Relaxed structures: F-43m ZrCoBi(110) on Cc Cu2SnS3(010)

3 cells of ZrCoBi(110) on 2 of Cu2SnS3(010), with [1-1-2] along [101]; the film is strained by +1.4% and +1.0% in the plane and −0.9% along its normal. The learned potential PET-MAD placed the film on the substrate, for up to three pairs of terminations. DFT then relaxed up to 6 Å on each side of the interface, with the rest of the substrate held and the rest of the film rigid, and the same atoms of each slab alone.

The interface (33 Bi, 33 Co, 32 Cu, 48 S, 16 Sn and 33 Zr atoms), relaxed in r2SCAN+rVV10:
195
Lattice="-4.3878 6.2501 0 -8.8374 -6.2501 0 0 0 60.48" pbc="T T F"
S -10.974 -0.594 7.724
S -4.362 -0.594 7.724
S -8.677 -3.862 7.78
S -6.452 2.388 7.78
Sn -10.728 -2.849 8.401
Sn -4.116 -2.849 8.401
Cu -8.486 -5.966 8.456
Cu -6.261 0.284 8.456
Cu -7.728 -3.109 9.726
S -7.777 -0.799 9.695
S -1.165 -0.799 9.695
Cu -9.973 -0.039 9.719
Cu -3.36 -0.039 9.719
Cu -5.503 3.141 9.726
S -9.98 2.287 9.924
S -3.368 2.287 9.924
S -8.857 -3.797 11.648
Sn -13.149 -0.056 11.605
Sn -6.536 -0.056 11.605
S -6.633 2.453 11.648
Cu -11.063 -3.06 11.702
Cu -4.45 -3.06 11.702
S -10.859 -0.774 11.712
S -4.247 -0.774 11.712
Cu -9.942 0.071 13.608
Cu -3.33 0.071 13.608
S -9.742 2.352 13.646
S -3.13 2.352 13.646
Sn -7.642 -3.162 13.743
S -7.745 -0.661 13.707
S -1.133 -0.66 13.707
Sn -5.417 3.088 13.743
S -11.055 -0.787 15.41
S -4.442 -0.787 15.41
Cu -10.978 -3.067 15.525
Cu -4.365 -3.067 15.525
Cu -8.784 -6.192 15.554
Cu -6.559 0.058 15.554
S -8.861 -3.912 15.669
S -6.636 2.338 15.669
Sn -9.836 -0.037 17.337
Sn -3.223 -0.037 17.337
S -5.551 -3.786 17.372
S -7.548 -0.773 17.433
S -3.326 2.465 17.372
S -5.324 5.477 17.433
Cu -7.748 -3.054 17.471
Cu -5.523 3.196 17.471
Cu -8.861 -6.179 19.341
Cu -6.636 0.071 19.341
S -8.661 -3.898 19.379
S -11.052 -0.66 19.44
S -4.439 -0.661 19.44
S -6.436 2.352 19.379
Sn -10.948 -3.162 19.475
Sn -8.724 3.088 19.475
S -7.748 -0.787 21.143
S -1.136 -0.787 21.143
Cu -7.671 -3.067 21.258
Cu -9.865 0.058 21.287
Cu -3.253 0.058 21.287
Cu -5.447 3.183 21.258
S -5.554 -3.912 21.402
S -3.33 2.338 21.402
S -8.858 -3.785 23.105
Sn -13.142 -0.037 23.07
Sn -6.53 -0.037 23.07
S -6.633 2.465 23.105
Cu -11.054 -3.054 23.204
Cu -4.442 -3.054 23.204
S -10.855 -0.773 23.166
S -4.242 -0.773 23.166
Cu -9.923 0.161 25.046
S -1.22 -0.671 25.146
Cu -3.385 0.106 25.072
S -3.081 2.368 25.083
Sn -7.603 -3.166 25.197
S -7.78 -0.67 25.193
S -9.668 2.416 25.174
Sn -5.376 3.08 25.184
S -11.164 -0.821 26.681
Cu -4.157 -2.806 26.887
Cu -10.955 -3.1 27.037
S -4.397 -0.568 26.967
Cu -6.621 -0.068 27.075
Cu -0.119 -0.056 27.11
S -6.618 2.239 27.061
S -8.802 -3.898 27.215
Sn -3.105 1.075 28.421
Cu -7.158 -3.111 28.644
Sn -11.05 0.5 28.704
Cu -5.381 2.988 28.769
S -5.771 5.199 28.897
S -4.925 -3.228 29.022
S -7.422 -0.879 29.068
S -11.167 -2.042 29.822
Co -2.52 -0.056 30.777
Bi -8.998 -4.693 30.923
Zr -8.939 -1.706 30.942
Zr -4.743 -1.521 30.867
Bi -4.751 1.568 30.936
Zr -4.509 4.679 30.997
Co -11.132 -0.09 31.068
Co -6.822 -0.057 31.113
Bi -8.963 1.397 31.22
Bi -2.444 -1.56 33.041
Co -4.625 -3.111 33.135
Zr -2.413 1.541 33.054
Zr -6.871 -4.684 33.208
Co -9.004 -3.157 33.172
Bi -11.177 -1.594 33.237
Bi -6.812 -1.577 33.195
Zr -6.752 1.572 33.234
Co -4.582 3.136 33.151
Bi -9.064 -4.704 35.32
Zr -8.998 -1.567 35.349
Zr -4.59 -1.56 35.307
Co -11.221 0.015 35.339
Co -6.789 0.018 35.343
Co -2.404 -0.013 35.269
Bi -9.01 1.559 35.322
Bi -4.561 1.561 35.322
Zr -4.619 4.689 35.294
Zr -6.821 -4.683 37.476
Co -9.02 -3.117 37.476
Co -4.611 -3.117 37.476
Bi -11.22 -1.565 37.476
Bi -6.812 -1.565 37.476
Bi -2.403 -1.565 37.476
Zr -6.801 1.567 37.476
Zr -2.392 1.567 37.476
Co -4.591 3.133 37.476
Bi -9.026 -4.691 39.638
Zr -9.015 -1.558 39.638
Zr -4.607 -1.558 39.638
Co -11.213 0.008 39.638
Co -6.805 0.008 39.638
Co -2.397 0.008 39.638
Bi -9.006 1.56 39.638
Bi -4.597 1.56 39.638
Zr -4.586 4.692 39.638
Zr -6.821 -4.683 41.799
Co -9.02 -3.117 41.799
Co -4.611 -3.117 41.799
Bi -11.22 -1.565 41.799
Bi -6.812 -1.565 41.799
Bi -2.403 -1.565 41.799
Zr -6.801 1.567 41.799
Zr -2.392 1.567 41.799
Co -4.591 3.133 41.799
Bi -9.026 -4.691 43.961
Zr -9.015 -1.558 43.961
Zr -4.607 -1.558 43.961
Co -11.213 0.008 43.961
Co -6.805 0.008 43.961
Co -2.397 0.008 43.961
Bi -9.006 1.56 43.961
Bi -4.597 1.56 43.961
Zr -4.586 4.692 43.961
Zr -6.821 -4.683 46.122
Co -9.02 -3.117 46.122
Co -4.611 -3.117 46.122
Bi -11.22 -1.565 46.122
Bi -6.812 -1.565 46.122
Bi -2.403 -1.565 46.122
Zr -6.801 1.567 46.122
Zr -2.392 1.567 46.122
Co -4.591 3.133 46.122
Zr -9.015 -1.54 48.246
Zr -4.607 -1.54 48.246
Co -11.212 0.013 48.249
Co -6.804 0.013 48.249
Co -2.395 0.013 48.249
Zr -4.587 4.71 48.246
Bi -9.025 -4.678 48.295
Bi -9.005 1.572 48.295
Bi -4.596 1.572 48.295
Bi -11.219 -1.596 50.362
Bi -6.81 -1.596 50.362
Bi -2.402 -1.596 50.362
Zr -6.82 -4.706 50.501
Co -9.016 -3.07 50.461
Co -4.607 -3.07 50.461
Zr -6.8 1.544 50.501
Zr -2.392 1.544 50.501
Co -4.587 3.18 50.461
Zr -9.013 -1.524 52.437
Zr -4.604 -1.524 52.437
Co -11.21 0.029 52.37
Co -6.801 0.029 52.37
Co -2.393 0.029 52.37
Zr -4.584 4.726 52.437
Bi -9.024 -4.649 52.802
Bi -9.003 1.601 52.802
Bi -4.595 1.601 52.802

The strained slab of F-43m ZrCoBi(110) alone (33 Bi, 33 Co and 33 Zr atoms), relaxed in r2SCAN+rVV10:
99
Lattice="-4.3878 6.2501 0 -8.8374 -6.2501 0 0 0 35.84" pbc="T T F"
Bi -9.011 -4.534 6.89
Bi -8.99 1.716 6.89
Bi -4.582 1.716 6.89
Zr -9 -1.423 7.286
Zr -4.592 -1.423 7.286
Co -11.199 0.053 7.331
Co -6.79 0.053 7.331
Co -2.382 0.053 7.331
Zr -4.571 4.827 7.286
Zr -6.804 -4.704 9.204
Co -9 -3.022 9.24
Co -4.591 -3.022 9.24
Zr -6.784 1.546 9.204
Zr -2.375 1.546 9.204
Co -4.571 3.228 9.24
Bi -11.204 -1.585 9.352
Bi -6.795 -1.585 9.352
Bi -2.387 -1.585 9.352
Bi -9.009 -4.64 11.409
Bi -8.988 1.61 11.409
Bi -4.58 1.61 11.409
Zr -8.999 -1.501 11.461
Zr -4.59 -1.501 11.461
Co -11.195 0.039 11.458
Co -6.786 0.039 11.458
Co -2.378 0.039 11.458
Zr -4.57 4.749 11.461
Zr -6.803 -4.652 13.597
Co -9.002 -3.086 13.597
Co -4.594 -3.086 13.597
Bi -11.203 -1.534 13.597
Bi -6.794 -1.534 13.597
Bi -2.386 -1.534 13.597
Zr -6.783 1.599 13.597
Zr -2.374 1.598 13.597
Co -4.573 3.164 13.597
Bi -9.009 -4.659 15.758
Zr -8.997 -1.527 15.758
Zr -4.589 -1.526 15.758
Co -11.196 0.039 15.758
Co -6.787 0.04 15.758
Co -2.379 0.04 15.758
Bi -8.988 1.591 15.758
Bi -4.58 1.591 15.758
Zr -4.568 4.723 15.758
Zr -6.803 -4.652 17.92
Co -9.002 -3.086 17.92
Co -4.594 -3.086 17.92
Bi -11.203 -1.534 17.92
Bi -6.794 -1.534 17.92
Bi -2.386 -1.534 17.92
Zr -6.783 1.599 17.92
Zr -2.374 1.598 17.92
Co -4.573 3.164 17.92
Bi -9.009 -4.659 20.081
Zr -8.997 -1.527 20.081
Zr -4.589 -1.526 20.081
Co -11.196 0.039 20.081
Co -6.787 0.04 20.081
Co -2.379 0.04 20.081
Bi -8.988 1.591 20.081
Bi -4.58 1.591 20.081
Zr -4.568 4.723 20.081
Zr -6.803 -4.652 22.243
Co -9.002 -3.086 22.243
Co -4.594 -3.086 22.243
Bi -11.203 -1.534 22.243
Bi -6.794 -1.534 22.243
Bi -2.386 -1.534 22.243
Zr -6.783 1.599 22.243
Zr -2.374 1.598 22.243
Co -4.573 3.164 22.243
Bi -9.008 -4.647 24.416
Zr -8.998 -1.509 24.367
Zr -4.589 -1.509 24.367
Co -11.194 0.044 24.369
Co -6.786 0.044 24.369
Co -2.377 0.044 24.369
Bi -8.987 1.603 24.416
Bi -4.579 1.603 24.416
Zr -4.569 4.741 24.367
Bi -11.201 -1.565 26.483
Bi -6.793 -1.565 26.483
Bi -2.384 -1.565 26.483
Zr -6.803 -4.675 26.621
Co -8.998 -3.039 26.581
Co -4.59 -3.039 26.581
Zr -6.782 1.575 26.621
Zr -2.374 1.575 26.621
Co -4.569 3.211 26.581
Co -11.192 0.06 28.49
Co -6.784 0.06 28.49
Co -2.375 0.06 28.49
Zr -8.995 -1.493 28.557
Zr -4.587 -1.493 28.557
Zr -4.566 4.757 28.557
Bi -9.006 -4.618 28.922
Bi -8.986 1.632 28.922
Bi -4.577 1.632 28.922

The interface (33 Bi, 33 Co, 32 Cu, 48 S, 16 Sn and 33 Zr atoms), relaxed in r2SCAN+rVV10:
195
Lattice="-4.3878 6.2501 0 -8.8374 -6.2501 0 0 0 60.48" pbc="T T F"
S -7.597 -0.4 6.694
S -0.985 -0.4 6.694
Cu -9.453 -0.398 7.68
Cu -2.84 -0.398 7.68
Sn -8.854 -6.187 8.775
Sn -6.629 0.063 8.775
S -8.769 -3.705 8.927
S -6.544 2.545 8.927
S -10.976 -0.795 9.094
S -4.363 -0.795 9.094
Cu -10.746 -2.948 9.582
Cu -8.521 3.302 9.582
Cu -9.883 -0.013 10.947
Cu -3.27 -0.013 10.947
S -7.689 -0.648 10.991
S -1.076 -0.648 10.991
S -9.787 2.267 11.035
S -3.174 2.267 11.035
Sn -7.655 -3.153 11.053
Sn -5.431 3.097 11.053
S -11.055 -0.787 12.735
S -4.442 -0.787 12.735
Cu -10.978 -3.067 12.85
Cu -4.365 -3.067 12.85
Cu -8.784 -6.192 12.879
Cu -6.559 0.058 12.879
S -8.861 -3.912 12.993
S -6.636 2.338 12.993
S -5.551 -3.786 14.696
Sn -9.836 -0.037 14.661
Sn -3.223 -0.037 14.661
S -3.326 2.465 14.696
Cu -7.748 -3.054 14.796
S -7.548 -0.773 14.758
Cu -5.523 3.196 14.796
S -5.324 5.477 14.758
Cu -8.861 -6.179 16.666
S -8.661 -3.898 16.704
Cu -6.636 0.071 16.666
S -6.436 2.352 16.704
Sn -10.948 -3.162 16.8
S -11.052 -0.66 16.765
S -4.439 -0.661 16.765
Sn -8.724 3.088 16.8
S -7.748 -0.787 18.468
S -1.136 -0.787 18.468
Cu -7.671 -3.067 18.582
Cu -9.865 0.058 18.612
Cu -3.253 0.058 18.612
Cu -5.447 3.183 18.582
S -5.554 -3.912 18.726
S -3.33 2.338 18.726
S -8.858 -3.785 20.429
Sn -13.142 -0.037 20.394
Sn -6.53 -0.037 20.394
S -6.633 2.465 20.429
Cu -11.054 -3.054 20.528
Cu -4.442 -3.054 20.528
S -10.855 -0.773 20.49
S -4.242 -0.773 20.49
Cu -9.942 0.071 22.399
Cu -3.33 0.071 22.399
S -9.742 2.352 22.437
S -3.13 2.352 22.437
Sn -7.642 -3.162 22.533
S -7.745 -0.661 22.498
S -1.133 -0.66 22.498
Sn -5.417 3.088 22.533
S -11.055 -0.787 24.201
S -4.442 -0.787 24.201
Cu -8.784 -6.192 24.345
Cu -10.978 -3.067 24.315
Cu -4.365 -3.067 24.315
Cu -6.559 0.058 24.345
S -6.651 2.337 24.45
S -8.862 -3.912 24.467
S -3.274 2.472 26.121
S -5.509 -3.781 26.189
S -7.634 -0.843 26.193
Sn -9.896 0.021 26.165
Sn -3.251 -0.017 26.151
Cu -5.464 3.166 26.211
S -5.345 5.464 26.208
Cu -7.734 -3.156 26.354
Cu -8.662 -5.774 27.638
Cu -6.389 0.295 27.602
S -4.484 -0.817 28.049
S -6.332 2.423 28.172
S -8.964 -3.686 28.267
S -11.103 -0.463 28.273
Sn -2.628 3.245 28.52
Sn -8.823 2.878 28.642
Cu -4.787 2.393 29.797
Cu -8.037 -2.967 30.085
S -8.245 0.397 30.624
S -3.828 0.499 30.712
Bi -6.027 -2.594 31.852
Bi -10.513 -2.535 31.881
Zr -6.077 0.51 31.928
Bi -6.048 3.676 31.927
Zr -10.411 0.506 31.958
Co -8.301 -4.099 32.12
Zr -1.675 0.594 32.06
Co -8.275 2.143 32.086
Co -3.846 2.182 32.152
Zr -8.282 -2.568 34.074
Zr -3.881 -2.506 34.108
Co -10.442 -0.922 34.105
Co -6.068 -0.941 34.086
Co -1.678 -0.892 34.123
Bi -8.261 -5.681 34.16
Bi -8.257 0.593 34.199
Bi -3.889 0.611 34.223
Zr -3.839 3.755 34.158
Co -8.274 -4.08 36.314
Bi -10.465 -2.51 36.295
Bi -6.08 -2.511 36.284
Zr -10.471 0.623 36.317
Zr -6.07 0.619 36.33
Zr -1.644 0.625 36.314
Co -8.259 2.18 36.32
Co -3.853 2.186 36.337
Bi -6.062 3.739 36.296
Bi -8.287 -5.646 38.467
Zr -8.276 -2.513 38.467
Zr -3.867 -2.513 38.467
Co -10.474 -0.947 38.467
Co -6.066 -0.947 38.467
Co -1.657 -0.947 38.467
Bi -8.266 0.604 38.467
Bi -3.858 0.604 38.467
Zr -3.847 3.737 38.467
Co -8.28 -4.072 40.628
Bi -10.481 -2.521 40.628
Bi -6.072 -2.521 40.628
Zr -10.47 0.612 40.628
Zr -6.061 0.612 40.628
Zr -1.653 0.612 40.628
Co -8.259 2.178 40.628
Co -3.851 2.178 40.628
Bi -6.052 3.729 40.628
Bi -8.287 -5.646 42.79
Zr -8.276 -2.513 42.79
Zr -3.867 -2.513 42.79
Co -10.474 -0.947 42.79
Co -6.066 -0.947 42.79
Co -1.657 -0.947 42.79
Bi -8.266 0.604 42.79
Bi -3.858 0.604 42.79
Zr -3.847 3.737 42.79
Co -8.28 -4.072 44.951
Bi -10.481 -2.521 44.951
Bi -6.072 -2.521 44.951
Zr -10.47 0.612 44.951
Zr -6.061 0.612 44.951
Zr -1.653 0.612 44.951
Co -8.259 2.178 44.951
Co -3.851 2.178 44.951
Bi -6.052 3.729 44.951
Bi -8.287 -5.646 47.113
Zr -8.276 -2.513 47.113
Zr -3.867 -2.513 47.113
Co -10.474 -0.947 47.113
Co -6.066 -0.947 47.113
Co -1.657 -0.947 47.113
Bi -8.266 0.604 47.113
Bi -3.858 0.604 47.113
Zr -3.847 3.737 47.113
Co -8.279 -4.068 49.239
Zr -10.47 0.629 49.236
Zr -6.061 0.629 49.236
Zr -1.653 0.629 49.236
Co -8.258 2.182 49.239
Co -3.849 2.182 49.239
Bi -10.48 -2.509 49.286
Bi -6.071 -2.509 49.286
Bi -6.051 3.741 49.286
Bi -8.285 -5.677 51.352
Bi -8.264 0.573 51.352
Bi -3.856 0.573 51.352
Zr -8.275 -2.537 51.491
Zr -3.866 -2.537 51.491
Co -10.47 -0.9 51.451
Co -6.062 -0.9 51.451
Co -1.653 -0.9 51.451
Zr -3.846 3.713 51.491
Co -8.277 -4.052 53.36
Zr -10.467 0.645 53.427
Zr -6.059 0.645 53.427
Zr -1.65 0.645 53.427
Co -8.256 2.198 53.36
Co -3.847 2.198 53.36
Bi -10.479 -2.479 53.792
Bi -6.07 -2.479 53.792
Bi -6.049 3.771 53.792
